Relaxed structures from a DFT study of these cases:
- a regular Si-Si bond with added F near the interface of Si4O5N2 on Si(001)
- a regular Si-Si bond near the interface of Si4O5N2 on Si(001)

They can include metastable forms and reference structures, such as a clean host or a free molecule. Learned potentials proposed many of the starting structures, and made any amorphous part.

A periodic cell (FH6N22O54Si154, net moment 1 μB), relaxed in r2SCAN:
237
Lattice="11.5491 0 0 0 11.5491 0 -0.5436 -0.5228 28.8671" pbc="T T T"
O 10.914 7.299 0.159
O 3.303 11.328 0.328
O 0.397 11.354 0.304
Si 10.302 11.422 0.497
Si 9.299 3.846 0.557
O 5.137 6.026 0.583
Si 4.569 7.54 0.646
Si 4.947 11.257 0.621
Si 2.194 3.561 0.652
Si 5.19 3.281 0.818
Si 9.471 7.452 1
Si 2.27 7.595 1.012
Si 1.846 11.355 1.123
Si 9.562 1.795 1.808
O 5.558 8.076 1.826
Si 5.466 5.237 2.026
Si 1.794 5.53 2.024
Si 9.55 9.583 1.962
Si 5.486 1.461 2.134
Si 1.836 1.833 2.239
Si 9.385 5.517 2.219
Si 5.533 9.663 2.287
Si 1.816 9.423 2.384
Si 7.584 1.725 3.254
Si 11.35 1.864 3.412
Si 7.389 5.606 3.392
Si 11.404 5.56 3.425
Si 7.614 9.656 3.389
Si 3.649 5.559 3.502
Si 11.334 9.463 3.516
Si 3.698 1.725 3.631
Si 3.686 9.566 3.742
Si 7.494 3.66 4.715
Si 7.496 7.602 4.688
Si 7.581 -0.057 4.812
Si 11.355 7.5 4.814
Si 11.36 11.453 4.791
Si 3.695 3.689 4.919
Si 11.377 3.709 4.864
Si 3.698 7.51 4.878
Si 3.643 11.447 5.058
Si 9.402 3.71 6.147
Si 9.395 7.531 6.122
Si 9.466 -0.104 6.192
Si 1.744 3.689 6.244
Si 5.65 3.68 6.201
Si 1.734 7.545 6.189
Si 5.649 7.554 6.173
Si 5.663 11.428 6.22
Si 1.665 -0.111 6.258
Si 5.647 5.628 7.548
Si 9.416 5.631 7.534
Si 1.708 9.482 7.546
Si 5.622 9.476 7.54
Si 9.437 9.47 7.495
Si 1.722 1.787 7.622
Si 5.632 1.782 7.58
Si 9.441 1.809 7.553
Si 1.743 5.638 7.585
Si 3.697 1.788 8.909
Si 7.534 1.763 8.941
Si 11.338 1.816 8.941
Si 3.704 5.643 8.92
Si 7.533 5.635 8.946
Si 11.344 5.641 8.928
Si 3.676 9.515 8.871
Si 7.537 9.49 8.899
Si 11.325 9.505 8.9
Si 7.524 -0.16 10.316
Si 3.725 -0.11 10.266
Si 11.31 -0.099 10.287
Si -0.169 3.711 10.295
Si 3.678 3.693 10.264
Si 7.521 3.687 10.274
Si -0.176 7.584 10.272
Si 3.666 7.595 10.257
Si 7.532 7.587 10.279
F 1.722 9.664 10.482
Si 9.438 3.644 11.616
Si 5.597 3.687 11.63
Si 9.463 7.603 11.626
Si 5.586 7.656 11.61
Si 1.759 11.211 11.571
Si 5.586 -0.145 11.668
Si 9.436 -0.139 11.681
Si 1.77 3.612 11.653
Si 1.749 7.537 11.687
Si 9.482 5.612 12.843
Si 5.534 5.694 12.852
Si 1.754 1.65 12.992
Si 5.566 1.766 13.027
Si 1.757 5.552 12.957
Si 9.446 1.764 13.062
Si 5.61 9.525 13.11
Si 9.462 9.498 13.068
Si 1.817 9.435 13.161
Si 7.517 5.766 14.05
Si -0.209 5.418 14.252
Si 3.69 5.658 14.318
Si -0.158 1.697 14.421
Si 7.485 1.726 14.392
Si 3.65 1.802 14.419
Si -0.158 9.408 14.432
Si 7.561 9.619 14.508
Si 3.729 9.451 14.568
Si 7.327 3.854 15.296
Si -0.128 7.343 15.533
Si 7.529 7.544 15.591
Si 3.617 3.787 15.749
Si -0.186 -0.234 15.814
Si 3.743 -0.095 15.825
Si -0.259 3.592 15.829
Si 3.743 7.46 15.887
Si 7.623 -0.022 16.058
Si 9.071 3.844 16.757
Si 5.624 4.434 16.812
Si 9.487 7.066 16.78
Si 1.686 6.869 16.935
Si 1.749 0.172 17.03
Si 5.784 6.785 16.956
H 1.728 1.67 17.051
Si 1.706 4.359 17.066
Si 5.582 -0.044 17.32
N 9.284 5.413 17.422
Si 9.685 -0.043 17.485
O 8.306 2.748 17.79
O 1.367 7.834 18.236
O 5.365 10.106 18.218
N 5.657 1.336 18.446
O 6.047 3.947 18.36
N 9.77 7.622 18.419
O 10.239 1.113 18.545
O 6.285 6.966 18.515
O 9.478 10.227 18.467
Si 6.906 2.592 18.621
O 1.981 3.703 18.557
Si 9.698 5.996 18.955
Si 1.845 -0.061 19.365
Si 9.387 8.927 19.424
O 11.131 5.432 19.465
N 3.561 -0.111 19.627
O 3.414 8.659 19.569
Si 4.428 9.931 19.559
Si 1.805 8.366 19.692
Si 4.542 1.312 19.804
Si 7.136 7.054 19.893
Si 10.868 1.316 20.046
N 1.046 1.48 19.961
Si 1.923 3.031 20.036
N 7.8 8.657 20.019
O 7.408 2.315 20.126
N 8.482 5.915 20.132
N 1.184 9.983 20.059
N 3.485 2.519 20.579
O 1.354 7.094 20.686
O 7.559 -0.308 20.813
Si 0.443 5.693 20.822
O 10.371 9.017 20.768
O 5.412 9.695 20.821
O 10.603 -0.012 20.922
O 10.146 2.498 20.9
H 6.143 6.83 20.944
O 1.325 4.287 20.981
Si 7.017 9.738 21.073
Si 7.049 1.177 21.247
Si -0.104 10.186 21.185
N 5.369 1.151 21.359
Si 9.011 5.638 21.737
N 10.746 5.862 22.034
H 2.898 0.522 22.099
Si 3.879 1.61 22.082
O 8.62 4.15 22.235
Si 9.253 2.668 22.267
O 8.002 1.642 22.469
O 8.098 6.688 22.569
O 7.32 9.268 22.609
O 0.542 10.365 22.674
Si 7.229 7.815 23.322
O 5.641 7.429 23.37
O 10.183 2.451 23.562
O 3.946 2.051 23.653
H 1.263 4.741 23.735
Si 10.958 6.164 23.719
O 10.794 7.751 24.066
Si 1.011 10.889 24.162
H 7.072 4.383 24.338
N 0.861 5.469 24.311
O 3.225 8.095 24.338
O 2.519 -0.07 24.374
O 9.649 5.536 24.469
O 0.059 0.556 24.626
Si 4.706 7.517 24.689
Si 3.581 1.041 24.918
Si 10.494 1.673 24.938
N 7.834 7.752 24.926
N 0.877 9.486 25.128
N 7.107 4.955 25.171
Si 8.383 6.088 25.321
Si 10.903 8.759 25.338
O 4.917 0.276 25.423
O 4.598 6.033 25.376
O 9.788 9.922 25.427
Si 2.195 8.506 25.546
O 9.214 0.932 25.602
N 5.377 8.627 25.821
O 11.017 2.79 25.972
Si 1.348 5.555 25.965
Si 7.059 8.837 26.037
N 7.274 10.56 26.024
O 3.028 1.95 26.138
Si 5.73 5.15 26.167
O 1.813 7.081 26.223
Si 8.902 11.024 26.238
O 2.474 4.472 26.393
Si 5.935 -0.074 26.654
O 10.878 7.918 26.715
O 2.957 9.39 26.654
N 5.094 3.676 26.791
N 8.866 6.159 26.947
Si 3.4 3.289 27.01
N 0.003 5.261 27.008
Si 4.451 9.11 27.17
O 6.495 1.304 27.301
Si -0.396 3.621 27.342
O 6.29 6.038 27.419
Si 10.456 6.516 27.422
O 7.45 8.387 27.556
O 9.231 11.017 27.832
Si 6.076 2.757 27.924
Si 7.622 6.801 27.949
N 5.099 10.546 27.881
O 0.713 2.836 28.206
O 4.37 7.895 28.216
O 9.877 3.593 28.3
O 7.422 3.457 28.482
H 1.204 7.318 28.525
N 3.185 2.987 28.726

A periodic cell (FH6N22O54Si154, net moment 1 μB), relaxed in r2SCAN:
237
Lattice="11.5491 0 0 0 11.5491 0 -0.5436 -0.5228 28.8671" pbc="T T T"
O 10.916 7.299 0.159
O 3.31 11.332 0.325
O 0.402 11.36 0.302
Si 10.307 11.425 0.497
Si 9.3 3.849 0.554
O 5.15 6.032 0.588
Si 4.577 7.544 0.648
Si 4.953 11.261 0.622
Si 2.199 3.567 0.653
Si 5.196 3.289 0.82
Si 9.473 7.455 0.999
Si 2.277 7.597 1.009
Si 1.852 11.359 1.119
Si 9.565 1.801 1.805
O 5.561 8.081 1.832
Si 5.474 5.243 2.031
Si 1.798 5.536 2.021
Si 9.556 9.587 1.961
Si 5.491 1.466 2.134
Si 1.843 1.836 2.234
Si 9.384 5.52 2.217
Si 5.539 9.671 2.286
Si 1.823 9.428 2.379
Si 7.59 1.73 3.256
Si 11.357 1.869 3.404
Si 7.397 5.608 3.406
Si 11.406 5.564 3.418
Si 7.62 9.659 3.389
Si 3.654 5.566 3.502
Si 11.343 9.464 3.511
Si 3.702 1.73 3.63
Si 3.693 9.572 3.739
Si 7.494 3.659 4.729
Si 7.503 7.611 4.698
Si 7.59 -0.053 4.812
Si 11.359 7.502 4.807
Si 11.364 11.46 4.779
Si 3.7 3.697 4.919
Si 11.386 3.714 4.856
Si 3.703 7.518 4.875
Si 3.646 11.454 5.054
Si 9.418 3.695 6.143
Si 9.411 7.532 6.13
Si 1.665 -0.097 6.247
Si 5.67 -0.107 6.213
Si 9.48 -0.107 6.191
Si 1.749 3.7 6.24
Si 5.646 3.688 6.218
Si 1.736 7.533 6.181
Si 5.65 7.553 6.178
Si 9.422 5.616 7.517
Si 1.706 9.485 7.513
Si 5.632 9.492 7.524
Si 9.449 9.476 7.511
Si 1.728 1.8 7.612
Si 5.624 1.786 7.591
Si 9.456 1.796 7.561
Si 1.767 5.646 7.599
Si 5.625 5.641 7.571
Si 3.659 9.527 8.807
Si 3.681 1.788 8.921
Si 7.541 1.755 8.935
Si 7.544 5.613 8.925
Si 11.348 5.618 8.906
Si 7.54 9.485 8.907
Si 11.365 9.48 8.903
Si 11.363 1.776 8.951
Si 3.7 5.729 8.976
Si 3.682 3.727 10.245
Si -0.177 -0.16 10.308
Si 7.527 -0.159 10.315
Si 3.66 -0.135 10.26
Si -0.175 3.691 10.288
Si 7.522 3.677 10.27
Si 7.57 7.555 10.255
Si 11.348 7.562 10.254
Si 3.659 7.778 10.394
Si 1.772 3.637 11.63
Si 9.437 3.635 11.614
Si 5.597 3.663 11.623
Si 5.681 7.591 11.615
Si 9.466 7.603 11.633
F 3.649 9.247 11.563
Si 1.752 -0.177 11.682
Si 5.575 -0.167 11.654
Si 9.456 -0.164 11.677
Si 1.66 7.487 11.67
Si 9.476 5.605 12.838
Si 5.543 5.653 12.857
Si 5.567 1.743 13.012
Si 1.725 5.545 12.973
Si 1.735 1.74 13.052
Si 9.441 1.75 13.053
Si 1.772 9.433 13.074
Si 5.642 9.498 13.107
Si 9.444 9.493 13.084
Si 7.523 5.76 14.061
Si -0.233 5.418 14.27
Si 3.682 5.667 14.306
Si -0.189 1.7 14.445
Si 7.481 1.715 14.386
Si 3.67 1.795 14.431
Si -0.165 9.421 14.416
Si 3.71 9.445 14.521
Si 7.558 9.63 14.529
Si 7.329 3.844 15.297
Si -0.133 7.357 15.529
Si 7.527 7.547 15.593
Si 3.605 3.795 15.74
Si -0.196 -0.24 15.822
Si 3.733 -0.118 15.819
Si -0.273 3.597 15.848
Si 3.728 7.471 15.875
Si 7.623 -0.019 16.069
Si 9.062 3.844 16.768
Si 5.616 4.435 16.802
Si 9.482 7.069 16.781
Si 5.775 6.79 16.95
Si 1.679 6.869 16.93
Si 1.744 0.169 17.028
H 1.727 1.668 17.046
Si 1.701 4.361 17.069
Si 5.575 -0.047 17.319
N 9.278 5.416 17.422
Si 9.677 -0.038 17.491
O 8.295 2.754 17.802
O 1.364 7.833 18.233
O 5.357 10.105 18.22
N 5.645 1.335 18.445
O 6.028 3.947 18.352
N 9.766 7.625 18.42
O 6.277 6.965 18.51
O 9.476 10.23 18.472
O 10.231 1.118 18.551
Si 6.889 2.595 18.623
O 1.98 3.703 18.557
Si 9.692 5.998 18.956
Si 1.837 -0.061 19.364
Si 9.382 8.929 19.427
O 11.124 5.431 19.464
N 3.552 -0.113 19.628
O 3.408 8.658 19.57
Si 4.42 9.93 19.561
Si 1.798 8.366 19.69
Si 4.533 1.309 19.806
Si 7.128 7.056 19.889
N 1.039 1.48 19.961
Si 1.918 3.031 20.036
N 7.792 8.659 20.017
Si 10.862 1.318 20.05
O 7.388 2.324 20.131
N 8.475 5.917 20.131
N 1.175 9.982 20.055
N 3.479 2.518 20.58
O 1.347 7.093 20.684
O 7.551 -0.304 20.809
Si 0.437 5.693 20.821
O 10.364 9.018 20.772
O 5.406 9.696 20.822
O 10.599 -0.011 20.926
O 10.139 2.499 20.903
H 6.135 6.831 20.94
O 1.318 4.287 20.98
Si 7.011 9.741 21.072
Si 7.039 1.179 21.249
Si -0.108 10.186 21.186
N 5.359 1.146 21.362
Si 9.004 5.641 21.736
N 10.74 5.864 22.032
H 2.886 0.525 22.101
Si 3.87 1.61 22.084
O 8.611 4.153 22.234
Si 9.244 2.671 22.27
O 7.994 1.644 22.47
O 8.094 6.692 22.566
O 7.318 9.273 22.607
O 0.544 10.363 22.673
Si 7.228 7.82 23.321
O 5.64 7.434 23.369
O 10.173 2.458 23.566
O 3.941 2.054 23.654
H 1.25 4.73 23.737
Si 10.956 6.166 23.718
O 10.797 7.753 24.066
Si 1.01 10.892 24.16
H 7.071 4.39 24.335
N 0.86 5.47 24.307
O 3.226 8.102 24.338
O 2.518 -0.067 24.377
O 9.646 5.54 24.466
O 0.056 0.559 24.616
Si 4.706 7.523 24.688
Si 3.58 1.044 24.92
Si 10.494 1.677 24.938
N 7.834 7.756 24.924
N 0.877 9.491 25.13
N 7.106 4.96 25.168
Si 8.382 6.093 25.32
Si 10.903 8.762 25.339
O 4.918 0.28 25.421
O 4.597 6.039 25.375
O 9.789 9.925 25.427
Si 2.196 8.51 25.546
O 9.216 0.935 25.606
N 5.378 8.632 25.82
O 11.025 2.79 25.971
Si 1.348 5.557 25.961
Si 7.06 8.842 26.036
N 7.276 10.564 26.023
O 3.029 1.953 26.14
Si 5.73 5.155 26.165
O 1.811 7.084 26.217
Si 8.904 11.027 26.239
O 2.474 4.475 26.39
Si 5.936 -0.069 26.652
O 10.878 7.921 26.715
O 2.957 9.39 26.657
N 5.095 3.682 26.79
N 8.866 6.163 26.946
Si 3.401 3.294 27.011
N 0.004 5.263 27.006
Si 4.454 9.114 27.171
O 6.496 1.31 27.299
Si -0.392 3.623 27.341
O 6.29 6.045 27.416
Si 10.457 6.518 27.421
O 7.452 8.392 27.555
O 9.232 11.018 27.833
Si 6.077 2.763 27.923
Si 7.623 6.805 27.948
N 5.102 10.551 27.88
O 0.718 2.841 28.207
O 4.378 7.9 28.218
O 9.88 3.594 28.297
O 7.425 3.463 28.477
H 1.21 7.322 28.523
N 3.19 2.995 28.728

A periodic cell (FH6N22O54Si154, charge +1), relaxed in r2SCAN:
237
Lattice="11.5491 0 0 0 11.5491 0 -0.5436 -0.5228 28.8671" pbc="T T T"
O 10.908 7.292 0.167
O 3.303 11.325 0.322
O 0.391 11.354 0.301
Si 10.296 11.419 0.486
Si 2.199 3.555 0.647
Si 9.288 3.847 0.556
O 5.152 6.023 0.588
Si 4.571 7.533 0.647
Si 4.946 11.25 0.616
Si 5.201 3.282 0.816
Si 9.459 7.445 0.996
Si 2.269 7.584 1.003
Si 1.844 11.351 1.113
Si 9.541 1.791 1.788
O 5.54 8.066 1.847
Si 9.541 9.579 1.944
Si 5.469 5.232 2.03
Si 1.786 5.523 2.011
Si 5.483 1.455 2.125
Si 1.833 1.826 2.227
Si 9.365 5.512 2.22
Si 5.527 9.661 2.279
Si 1.812 9.418 2.366
Si 7.575 1.717 3.255
Si 11.33 1.867 3.377
Si 7.382 5.6 3.413
Si 11.391 5.553 3.409
Si 7.61 9.65 3.379
Si 3.642 5.557 3.494
Si 11.326 9.455 3.493
Si 3.698 1.723 3.621
Si 3.68 9.567 3.729
Si 7.491 3.644 4.727
Si 7.49 7.607 4.693
Si 11.323 11.462 4.74
Si 7.567 -0.071 4.81
Si 11.364 3.696 4.84
Si 11.332 7.494 4.785
Si 3.699 3.685 4.907
Si 3.687 7.511 4.857
Si 3.631 11.447 5.041
Si 1.711 7.533 6.149
Si 9.393 7.527 6.128
Si 1.625 -0.068 6.187
Si 9.459 -0.112 6.184
Si 1.735 3.669 6.209
Si 5.643 3.664 6.215
Si 9.408 3.69 6.154
Si 5.629 7.552 6.167
Si 5.646 11.417 6.221
Si 1.604 9.517 7.426
Si 1.713 5.619 7.534
Si 5.661 5.631 7.542
Si 9.414 5.621 7.528
Si 5.587 9.461 7.548
Si 9.405 9.47 7.506
Si 1.718 1.781 7.605
Si 5.627 1.758 7.594
Si 9.452 1.785 7.564
Si 3.526 9.562 8.73
Si 3.681 1.731 8.917
Si 7.539 1.744 8.943
Si 3.682 5.569 8.859
Si 11.349 5.619 8.916
Si 7.507 9.479 8.932
Si 11.327 9.497 8.887
Si 11.362 1.777 8.953
Si 7.542 5.612 8.958
Si 3.294 7.594 9.972
Si -0.154 7.588 10.242
Si -0.17 -0.161 10.309
Si 7.538 -0.167 10.333
Si -0.171 3.69 10.293
Si 3.679 3.654 10.264
Si 7.54 3.665 10.278
Si 7.679 7.558 10.294
Si 3.657 11.351 10.283
F 4.737 8.128 10.846
Si 1.772 3.643 11.639
Si 9.45 3.641 11.626
Si 5.61 3.653 11.615
Si 1.77 -0.172 11.686
Si 5.584 -0.197 11.67
Si 9.474 -0.153 11.693
Si 1.71 7.546 11.679
Si 9.561 7.613 11.661
Si 6.034 7.64 11.942
Si 5.515 5.628 12.885
Si 9.51 5.611 12.852
Si 5.573 1.737 13.026
Si 1.762 5.565 12.97
Si 1.76 1.748 13.071
Si 9.463 1.762 13.068
Si 1.857 9.469 13.08
Si 9.511 9.511 13.102
Si 5.75 9.584 13.262
Si 7.546 5.806 14.057
Si -0.198 5.431 14.274
Si 3.682 5.68 14.344
Si 7.5 1.737 14.39
Si 3.688 1.809 14.449
Si -0.089 9.422 14.42
Si -0.165 1.705 14.456
Si 3.759 9.455 14.556
Si 7.673 9.679 14.621
Si 7.352 3.876 15.295
Si -0.097 7.363 15.542
Si 7.559 7.568 15.623
Si -0.15 -0.235 15.831
Si 3.76 -0.096 15.839
Si 3.626 3.804 15.768
Si -0.242 3.606 15.857
Si 3.75 7.479 15.906
Si 7.672 0.038 16.115
Si 9.091 3.865 16.765
Si 5.642 4.455 16.811
Si 9.517 7.085 16.796
Si 5.801 6.808 16.968
Si 1.698 6.88 16.959
Si 1.774 0.18 17.054
H 1.764 1.679 17.053
Si 1.72 4.37 17.094
Si 5.607 -0.03 17.339
N 9.317 5.431 17.425
Si 9.716 -0.026 17.507
O 8.315 2.766 17.782
O 1.38 7.853 18.248
O 5.385 10.116 18.223
N 5.665 1.356 18.448
O 6.063 3.964 18.353
N 9.795 7.638 18.429
O 10.277 1.136 18.546
O 6.299 6.977 18.522
O 9.497 10.24 18.475
Si 6.919 2.607 18.625
O 2.004 3.707 18.571
Si 9.723 6.009 18.966
Si 1.866 -0.051 19.393
Si 9.404 8.941 19.438
O 11.157 5.446 19.469
N 3.583 -0.1 19.63
O 3.431 8.671 19.567
Si 4.447 9.941 19.569
Si 1.822 8.379 19.71
Si 4.559 1.326 19.817
Si 7.154 7.063 19.904
N 1.069 1.489 19.977
N 7.815 8.666 20.022
Si 10.892 1.331 20.059
O 7.429 2.322 20.122
Si 1.944 3.041 20.058
N 8.5 5.922 20.132
N 1.203 9.995 20.076
N 3.506 2.529 20.593
O 1.373 7.104 20.695
O 7.576 -0.3 20.808
Si 0.46 5.704 20.836
O 10.387 9.028 20.777
O 5.43 9.703 20.827
O 10.615 -0.002 20.918
O 10.167 2.514 20.903
H 6.154 6.834 20.946
O 1.342 4.298 20.991
Si 7.035 9.747 21.082
Si -0.091 10.199 21.201
Si 7.072 1.185 21.25
N 5.392 1.163 21.364
Si 9.024 5.647 21.744
N 10.758 5.871 22.037
H 2.93 0.52 22.102
Si 3.903 1.615 22.097
O 8.63 4.157 22.232
Si 9.273 2.68 22.274
O 8.026 1.648 22.468
O 8.104 6.7 22.559
O 7.337 9.277 22.614
O 0.545 10.381 22.687
Si 7.237 7.821 23.326
O 5.648 7.44 23.366
O 10.204 2.46 23.564
O 3.96 2.057 23.664
Si 10.967 6.165 23.728
H 1.234 4.7 23.759
O 10.81 7.749 24.077
Si 1.014 10.899 24.18
H 7.078 4.38 24.332
N 0.867 5.462 24.314
O 3.229 8.1 24.337
O 2.524 -0.063 24.375
O 9.649 5.537 24.46
O 0.066 0.566 24.646
Si 4.709 7.518 24.684
Si 3.586 1.044 24.927
Si 10.494 1.68 24.946
N 7.841 7.75 24.927
N 0.881 9.492 25.138
N 7.11 4.953 25.164
Si 8.386 6.085 25.32
Si 10.909 8.762 25.348
O 4.92 0.275 25.427
O 4.599 6.031 25.363
O 9.792 9.923 25.423
Si 2.2 8.508 25.546
O 9.206 0.933 25.588
N 5.381 8.621 25.823
O 10.995 2.799 25.985
Si 1.352 5.555 25.969
Si 7.063 8.834 26.038
N 7.275 10.556 26.021
O 3.027 1.951 26.143
Si 5.731 5.148 26.157
O 1.811 7.084 26.218
Si 8.902 11.025 26.228
O 2.478 4.475 26.4
Si 5.939 -0.078 26.655
O 10.875 7.923 26.727
O 2.963 9.383 26.66
N 5.096 3.675 26.786
N 8.869 6.153 26.946
Si 3.403 3.291 27.012
N 0.008 5.265 27.016
Si 4.458 9.104 27.172
O 6.498 1.301 27.304
Si -0.393 3.626 27.354
O 6.287 6.038 27.409
Si 10.457 6.516 27.427
O 7.455 8.384 27.557
O 9.23 11.023 27.822
Si 6.082 2.759 27.914
Si 7.62 6.795 27.942
N 5.105 10.541 27.883
O 0.725 2.831 28.197
O 4.382 7.895 28.226
O 9.9 3.608 28.338
O 7.433 3.464 28.455
H 1.202 7.311 28.518
N 3.194 2.989 28.73

A periodic cell (FH6N22O54Si154, net moment 1 μB), relaxed in r2SCAN:
237
Lattice="11.5491 0 0 0 11.5491 0 -0.5436 -0.5228 28.8671" pbc="T T T"
O 10.907 7.293 0.163
O 0.389 11.344 0.296
O 3.297 11.318 0.319
Si 10.294 11.415 0.491
Si 2.191 3.554 0.65
Si 9.292 3.842 0.565
O 5.138 6.019 0.584
Si 4.564 7.531 0.645
Si 4.94 11.248 0.62
Si 5.192 3.279 0.823
Si 9.461 7.446 1
Si 2.263 7.585 1.007
Si 1.839 11.345 1.115
Si 9.551 1.783 1.804
O 5.545 8.067 1.832
Si 5.461 5.234 2.031
Si 1.782 5.522 2.017
Si 9.54 9.578 1.957
Si 5.476 1.451 2.13
Si 1.828 1.822 2.228
Si 9.366 5.514 2.224
Si 5.522 9.657 2.284
Si 1.807 9.416 2.375
Si 7.573 1.71 3.254
Si 11.341 1.85 3.403
Si 7.376 5.606 3.408
Si 11.39 5.556 3.419
Si 7.604 9.649 3.386
Si 3.637 5.555 3.499
Si 11.326 9.452 3.508
Si 3.686 1.714 3.625
Si 3.676 9.559 3.737
Si 7.48 3.644 4.713
Si 7.482 7.607 4.701
Si 7.568 -0.071 4.817
Si 11.361 3.696 4.846
Si 11.341 7.494 4.808
Si 11.349 11.442 4.783
Si 3.685 3.679 4.908
Si 3.684 7.505 4.873
Si 3.628 11.439 5.052
Si 9.391 3.696 6.137
Si 9.39 7.532 6.131
Si 9.46 -0.111 6.191
Si 1.726 3.676 6.221
Si 5.635 3.667 6.198
Si 1.719 7.53 6.183
Si 5.625 7.555 6.184
Si 5.644 11.421 6.223
Si 1.652 11.43 6.253
Si 5.637 5.616 7.539
Si 9.396 5.616 7.518
Si 1.698 9.468 7.537
Si 9.425 9.474 7.513
Si 1.71 1.781 7.606
Si 5.614 1.771 7.585
Si 9.431 1.799 7.552
Si 1.729 5.616 7.566
Si 5.592 9.477 7.559
Si 3.669 1.762 8.907
Si 7.523 1.761 8.937
Si 11.337 1.793 8.934
Si 3.686 5.62 8.894
Si 7.521 5.625 8.939
Si 11.326 5.616 8.898
Si 3.626 9.494 8.886
Si 7.516 9.488 8.916
Si 11.34 9.483 8.903
Si 3.634 7.557 10.249
Si 11.327 7.558 10.244
Si 7.502 -0.152 10.32
Si 3.627 -0.138 10.286
Si 11.324 -0.14 10.286
Si -0.189 3.695 10.288
Si 3.674 3.678 10.252
Si 7.509 3.682 10.274
Si 7.516 7.571 10.279
Si 9.425 3.645 11.617
Si 1.759 3.66 11.632
Si 5.585 3.688 11.631
Si 1.665 7.48 11.629
Si 5.58 7.65 11.611
Si 9.442 7.604 11.628
Si 9.431 -0.152 11.677
Si 1.675 -0.092 11.665
Si 5.558 -0.15 11.67
F 3.477 9.461 11.927
Si 9.476 5.612 12.845
Si 5.533 5.694 12.853
Si 2.007 9.457 12.936
Si 5.562 1.766 13.02
Si 1.735 5.565 12.972
Si 1.722 1.781 13.068
Si 9.438 1.76 13.055
Si 5.641 9.528 13.145
Si 9.493 9.496 13.07
Si 7.513 5.771 14.053
Si -0.228 5.432 14.269
Si 3.685 5.692 14.317
Si -0.072 9.425 14.346
Si 7.481 1.727 14.388
Si 3.667 1.815 14.438
Si -0.196 1.712 14.455
Si 7.6 9.633 14.524
Si 3.742 9.469 14.638
Si 7.335 3.856 15.3
Si -0.095 7.383 15.509
Si 7.543 7.554 15.589
Si 3.611 3.816 15.748
Si -0.166 -0.259 15.792
Si 3.746 -0.072 15.861
Si -0.264 3.61 15.854
Si 3.746 7.472 15.919
Si 7.64 -0.011 16.063
Si 9.074 3.861 16.766
Si 5.629 4.44 16.81
Si 9.505 7.088 16.773
Si 1.685 6.875 16.948
Si 1.741 0.193 17.041
Si 5.799 6.791 16.959
H 1.697 1.691 17.056
Si 1.706 4.371 17.079
Si 5.598 -0.027 17.333
N 9.305 5.436 17.414
Si 9.701 -0.036 17.477
O 8.318 2.774 17.813
O 1.363 7.843 18.246
O 5.379 10.118 18.224
O 6.045 3.958 18.362
N 9.786 7.642 18.413
O 10.268 1.121 18.531
N 5.672 1.348 18.46
O 6.3 6.969 18.516
O 9.485 10.244 18.47
Si 6.913 2.61 18.634
O 1.994 3.71 18.564
Si 9.715 6.014 18.951
Si 1.853 -0.05 19.375
Si 9.396 8.942 19.424
O 11.146 5.45 19.464
N 3.57 -0.102 19.629
O 3.42 8.669 19.563
Si 4.436 9.941 19.561
Si 1.812 8.377 19.699
Si 4.552 1.321 19.813
Si 7.15 7.063 19.893
Si 10.879 1.325 20.041
N 1.056 1.49 19.971
Si 1.934 3.04 20.044
N 7.809 8.667 20.017
O 7.409 2.333 20.142
N 8.498 5.926 20.126
N 1.195 9.993 20.068
N 3.495 2.527 20.588
O 1.366 7.105 20.695
O 7.564 -0.3 20.816
Si 0.454 5.704 20.826
O 10.379 9.026 20.768
O 5.418 9.7 20.823
O 10.607 -0.004 20.913
O 10.151 2.504 20.893
H 6.156 6.837 20.943
O 1.333 4.297 20.986
Si 7.024 9.744 21.075
Si -0.099 10.197 21.188
Si 7.055 1.185 21.256
N 5.375 1.155 21.37
Si 9.02 5.644 21.733
N 10.753 5.868 22.034
H 2.904 0.526 22.101
Si 3.884 1.615 22.09
O 8.629 4.155 22.228
Si 9.262 2.673 22.264
O 8.012 1.646 22.474
O 8.102 6.691 22.563
O 7.325 9.269 22.609
O 0.535 10.378 22.68
Si 7.231 7.814 23.32
O 5.642 7.428 23.366
O 10.194 2.453 23.558
O 3.946 2.055 23.661
H 1.246 4.716 23.746
Si 10.96 6.16 23.723
O 10.8 7.745 24.074
Si 1.007 10.894 24.17
H 7.074 4.377 24.336
N 0.861 5.46 24.313
O 3.225 8.091 24.334
O 2.516 -0.067 24.375
O 9.647 5.533 24.464
O 0.059 0.56 24.641
Si 4.706 7.512 24.684
Si 3.579 1.042 24.923
Si 10.487 1.676 24.94
N 7.834 7.747 24.924
N 0.876 9.487 25.13
N 7.107 4.95 25.168
Si 8.382 6.084 25.319
Si 10.903 8.758 25.344
O 4.913 0.273 25.425
O 4.598 6.026 25.369
O 9.786 9.919 25.424
Si 2.195 8.504 25.542
O 9.203 0.928 25.589
N 5.376 8.619 25.82
O 10.99 2.795 25.98
Si 1.347 5.551 25.967
Si 7.057 8.832 26.035
N 7.269 10.554 26.021
O 3.024 1.949 26.142
Si 5.729 5.144 26.163
O 1.807 7.08 26.217
Si 8.897 11.022 26.232
O 2.475 4.472 26.398
Si 5.931 -0.081 26.655
O 10.874 7.92 26.722
O 2.958 9.383 26.652
N 5.093 3.671 26.791
N 8.865 6.155 26.945
Si 3.399 3.287 27.015
N 0.002 5.26 27.012
Si 4.451 9.101 27.17
O 6.49 1.297 27.304
Si -0.4 3.621 27.35
O 6.287 6.034 27.414
Si 10.454 6.514 27.426
O 7.449 8.382 27.554
O 9.225 11.018 27.825
Si 6.076 2.753 27.925
Si 7.619 6.795 27.947
N 5.097 10.537 27.881
O 0.72 2.83 28.194
O 4.369 7.886 28.215
O 9.89 3.602 28.33
O 7.429 3.45 28.469
H 1.199 7.309 28.52
N 3.186 2.984 28.731
